Relaxed structures: Pnma Ca2Sn(100) on Fm-3m Na2S(111)

3 cells of Ca2Sn(100) on 8 of Na2S(111), with [001] along [10-1]; the film is strained by +4.9% and −3.9% in the plane and −1.1% along its normal. The learned potential PET-MAD placed the film on the substrate, for up to three pairs of terminations. DFT then relaxed up to 6 Å on each side of the interface, with the rest of the substrate held and the rest of the film rigid, and the same atoms of each slab alone.

The interface (72 Ca, 80 Na, 40 S and 36 Sn atoms), relaxed in r2SCAN+rVV10:
228
Lattice="9.1583 0 0 0 15.8626 0 0 0 56" pbc="T T F"
Na 2.295 1.322 7.547
Na 6.874 1.322 7.547
Na 0.005 5.288 7.547
Na 4.584 5.288 7.547
Na 2.295 9.253 7.547
Na 6.874 9.253 7.547
Na 0.005 13.219 7.547
Na 4.584 13.219 7.547
S 0.008 2.645 8.4
S 4.587 2.645 8.4
S 2.297 6.611 8.4
S 6.876 6.611 8.4
S 0.008 10.577 8.4
S 4.587 10.577 8.4
S 2.297 14.542 8.4
S 6.876 14.542 8.4
Na 0.011 0.006 9.377
Na 4.59 0.006 9.377
Na 2.301 3.972 9.377
Na 6.88 3.972 9.377
Na 0.011 7.937 9.377
Na 4.59 7.937 9.377
Na 2.301 11.903 9.377
Na 6.88 11.903 9.377
Na 4.573 2.64 11.229
Na 9.152 2.64 11.229
Na 2.284 6.606 11.229
Na 6.863 6.606 11.229
Na 4.573 10.572 11.229
Na 9.152 10.572 11.229
Na 2.284 14.537 11.229
Na 6.863 14.537 11.229
S 0 0 12.161
S 4.579 0 12.161
S 2.29 3.966 12.161
S 6.869 3.966 12.161
S 0 7.931 12.161
S 4.579 7.931 12.161
S 2.29 11.897 12.161
S 6.869 11.897 12.161
Na 2.29 1.322 13.095
Na 6.869 1.322 13.095
Na 0 5.287 13.095
Na 4.579 5.287 13.095
Na 2.29 9.253 13.095
Na 6.869 9.253 13.095
Na 0 13.219 13.095
Na 4.579 13.219 13.095
Na 0 0 14.965
Na 4.579 0 14.965
Na 2.29 3.966 14.965
Na 6.869 3.966 14.965
Na 0 7.931 14.965
Na 4.579 7.931 14.965
Na 2.29 11.897 14.965
Na 6.869 11.897 14.965
S 2.29 1.322 15.899
S 6.869 1.322 15.899
S 0 5.287 15.899
S 4.579 5.287 15.899
S 2.29 9.253 15.899
S 6.869 9.253 15.899
S 0 13.219 15.899
S 4.579 13.219 15.899
Na 0 2.644 16.834
Na 4.579 2.644 16.834
Na 2.29 6.609 16.834
Na 6.869 6.609 16.834
Na 0 10.575 16.834
Na 4.579 10.575 16.834
Na 2.29 14.541 16.834
Na 6.869 14.541 16.834
Na 2.29 1.322 18.704
Na 6.869 1.322 18.704
Na 0 5.287 18.704
Na 4.579 5.287 18.704
Na 2.29 9.253 18.704
Na 6.869 9.253 18.704
Na 0 13.219 18.704
Na 4.579 13.219 18.704
S 9.141 10.568 19.543
S 6.871 6.594 19.634
S 2.299 14.547 19.58
S 6.869 14.56 19.623
S 4.598 2.594 19.664
S 9.122 2.691 19.705
S 4.562 10.546 19.655
S 2.281 6.643 19.804
Na 9.076 7.973 20.443
Na 2.255 11.93 20.42
Na 6.875 11.996 20.518
Na 0.015 0.039 20.58
Na 2.364 3.779 20.636
Na 4.677 7.877 20.619
Na 4.584 15.826 20.642
Na 6.767 3.964 20.721
Na 2.432 8.993 22.244
Na 8.989 10.687 22.235
Na 2.303 14.438 22.326
Na 1.261 5.901 22.445
Na 4.776 10.774 22.398
Na 6.871 6.711 22.458
Na 6.879 14.626 22.524
Na 4.636 2.397 22.777
Na 8.928 2.637 22.763
S 2.073 11.692 23.116
S 0.086 8.087 23.225
S 0.089 15.733 23.313
S 2.264 3.663 23.373
S 4.811 8.329 23.447
S 6.998 12.061 23.352
S 4.548 15.495 23.545
S 6.52 4.21 23.574
Na 4.098 5.794 24.052
Na 7.218 9.468 24.256
Na 4.229 12.769 24.257
Na 2.322 0.954 24.55
Ca 0.166 13.352 24.71
Na 7.528 0.94 25.29
Na 7.766 6.199 25.379
Ca 1.453 9.328 25.496
Ca 1.695 3.944 26.011
Na 6.601 11.894 26.104
Ca 5.381 3.783 26.311
Ca 4.907 8.882 26.367
Ca 4.787 14.928 26.404
Sn 3.376 11.771 27.128
Sn 3.331 6.396 27.216
Sn 7.94 9.221 27.36
Sn 3.374 1.549 27.481
Sn 7.796 14.424 27.473
Sn 8.147 3.874 27.614
Ca 0.377 1.138 28.15
Ca 0.383 6.614 28.221
Ca 0.372 11.88 28.185
Ca 6.012 1.333 29.225
Ca 5.938 6.427 29.167
Ca 5.864 11.909 29.26
Ca 2.627 9.235 29.391
Ca 2.598 14.496 29.423
Ca 2.488 3.921 29.525
Ca 8.107 9.211 30.613
Ca 8.118 14.49 30.666
Ca 8.127 3.91 30.762
Sn 0.529 1.271 31.346
Sn 0.529 6.559 31.346
Sn 0.529 11.846 31.346
Sn 5.11 3.914 31.387
Sn 5.11 9.201 31.387
Sn 5.11 14.489 31.387
Ca 3.53 1.274 32.046
Ca 3.53 6.561 32.046
Ca 3.53 11.849 32.046
Ca 7.044 1.291 33.19
Ca 7.044 6.579 33.19
Ca 7.044 11.866 33.19
Ca 1.384 3.902 33.457
Ca 1.384 9.19 33.457
Ca 1.384 14.477 33.457
Ca 4.902 3.921 34.596
Ca 4.902 9.208 34.596
Ca 4.902 14.496 34.596
Sn 3.324 1.277 35.249
Sn 3.324 6.564 35.249
Sn 3.324 11.852 35.249
Sn 7.903 3.922 35.302
Sn 7.903 9.21 35.302
Sn 7.903 14.497 35.302
Ca 0.323 1.276 35.953
Ca 0.323 6.564 35.953
Ca 0.323 11.851 35.953
Ca 5.965 1.26 37.093
Ca 5.965 6.548 37.093
Ca 5.965 11.835 37.093
Ca 2.463 3.935 37.361
Ca 2.463 9.223 37.361
Ca 2.463 14.51 37.361
Ca 8.11 3.917 38.505
Ca 8.11 9.205 38.505
Ca 8.11 14.492 38.505
Sn 0.529 1.271 39.162
Sn 5.11 3.914 39.203
Sn 0.529 6.559 39.162
Sn 5.11 9.201 39.203
Sn 0.529 11.846 39.162
Sn 5.11 14.489 39.203
Ca 3.53 1.274 39.862
Ca 3.53 6.561 39.862
Ca 3.53 11.849 39.862
Ca 7.044 1.291 41.006
Ca 7.044 6.579 41.006
Ca 7.044 11.866 41.006
Ca 1.384 3.902 41.273
Ca 1.384 9.19 41.273
Ca 1.384 14.477 41.273
Ca 4.902 3.921 42.411
Ca 4.902 9.208 42.411
Ca 4.902 14.496 42.411
Sn 3.324 1.277 43.065
Sn 7.903 3.922 43.118
Sn 3.324 6.564 43.065
Sn 7.903 9.21 43.118
Sn 3.324 11.852 43.065
Sn 7.903 14.497 43.118
Ca 0.32 1.274 43.688
Ca 0.32 6.561 43.688
Ca 0.32 11.849 43.688
Ca 5.978 1.28 44.922
Ca 5.978 6.567 44.922
Ca 5.978 11.854 44.922
Ca 2.447 3.925 45.282
Ca 2.447 9.213 45.282
Ca 2.447 14.5 45.282
Ca 8.169 3.923 46.281
Ca 8.169 9.21 46.281
Ca 8.169 14.498 46.281
Sn 0.453 1.279 46.805
Sn 0.453 6.566 46.805
Sn 0.453 11.854 46.805
Sn 5.163 3.928 47.37
Sn 5.163 9.216 47.37
Sn 5.163 14.503 47.37
Ca 3.284 1.284 47.851
Ca 3.284 6.571 47.851
Ca 3.284 11.859 47.851
Ca 6.96 1.279 48.505
Ca 6.96 6.566 48.505
Ca 6.96 11.854 48.505

The strained slab of Pnma Ca2Sn(100) alone (72 Ca and 36 Sn atoms), relaxed in r2SCAN+rVV10:
108
Lattice="9.1583 0 0 0 15.8626 0 0 0 35.84" pbc="T T F"
Ca 1.466 3.924 6.643
Ca 1.467 9.21 6.643
Ca 1.469 14.499 6.643
Ca 5.118 3.922 7.246
Ca 5.117 9.211 7.256
Ca 5.118 14.498 7.261
Sn 3.241 1.28 7.768
Sn 3.24 6.566 7.769
Sn 3.241 11.854 7.772
Sn 7.951 3.923 8.307
Sn 7.954 9.21 8.307
Sn 7.957 14.5 8.307
Ca 0.236 1.281 8.857
Ca 0.234 6.567 8.857
Ca 0.234 11.854 8.856
Ca 5.933 1.283 9.848
Ca 5.931 6.564 9.847
Ca 5.934 11.853 9.852
Ca 2.442 3.925 10.224
Ca 2.438 9.21 10.226
Ca 2.436 14.495 10.227
Ca 8.079 3.925 11.433
Ca 8.078 9.211 11.434
Ca 8.077 14.5 11.433
Sn 0.501 1.277 12.042
Sn 0.501 6.564 12.042
Sn 0.501 11.852 12.042
Sn 5.082 3.92 12.084
Sn 5.082 9.207 12.084
Sn 5.082 14.495 12.084
Ca 3.502 1.28 12.743
Ca 3.502 6.567 12.743
Ca 3.502 11.855 12.743
Ca 7.016 1.297 13.886
Ca 7.016 6.585 13.886
Ca 7.016 11.872 13.886
Ca 1.356 3.908 14.154
Ca 1.356 9.195 14.154
Ca 1.356 14.483 14.154
Ca 4.874 3.926 15.292
Ca 4.874 9.214 15.292
Ca 4.874 14.502 15.292
Sn 3.295 1.282 15.946
Sn 3.295 6.57 15.946
Sn 3.295 11.857 15.946
Sn 7.875 3.928 15.998
Sn 7.875 9.215 15.998
Sn 7.875 14.503 15.998
Ca 0.295 1.282 16.649
Ca 0.295 6.57 16.649
Ca 0.295 11.857 16.649
Ca 5.936 1.266 17.79
Ca 5.936 6.553 17.79
Ca 5.936 11.841 17.79
Ca 2.435 3.941 18.057
Ca 2.435 9.228 18.057
Ca 2.435 14.516 18.057
Ca 8.082 3.923 19.201
Ca 8.082 9.211 19.201
Ca 8.082 14.498 19.201
Sn 0.501 1.277 19.858
Sn 5.082 3.92 19.9
Sn 0.501 6.564 19.858
Sn 5.082 9.207 19.9
Sn 0.501 11.852 19.858
Sn 5.082 14.495 19.9
Ca 3.502 1.28 20.559
Ca 3.502 6.567 20.559
Ca 3.502 11.855 20.559
Ca 7.016 1.297 21.702
Ca 7.016 6.585 21.702
Ca 7.016 11.872 21.702
Ca 1.356 3.908 21.97
Ca 1.356 9.195 21.97
Ca 1.356 14.483 21.97
Ca 4.874 3.926 23.108
Ca 4.874 9.214 23.108
Ca 4.874 14.502 23.108
Sn 3.295 1.282 23.762
Sn 7.875 3.928 23.814
Sn 3.295 6.57 23.762
Sn 7.875 9.215 23.814
Sn 3.295 11.857 23.762
Sn 7.875 14.503 23.814
Ca 0.292 1.28 24.385
Ca 0.292 6.567 24.385
Ca 0.292 11.855 24.385
Ca 5.95 1.285 25.619
Ca 5.95 6.573 25.619
Ca 5.95 11.86 25.619
Ca 2.419 3.931 25.979
Ca 2.419 9.219 25.979
Ca 2.419 14.506 25.979
Ca 8.141 3.929 26.977
Ca 8.141 9.216 26.977
Ca 8.141 14.504 26.977
Sn 0.425 1.284 27.501
Sn 0.425 6.572 27.501
Sn 0.425 11.86 27.501
Sn 5.135 3.934 28.067
Sn 5.135 9.221 28.067
Sn 5.135 14.509 28.067
Ca 3.256 1.29 28.547
Ca 3.256 6.577 28.547
Ca 3.256 11.865 28.547
Ca 6.931 1.285 29.202
Ca 6.931 6.572 29.202
Ca 6.931 11.86 29.202
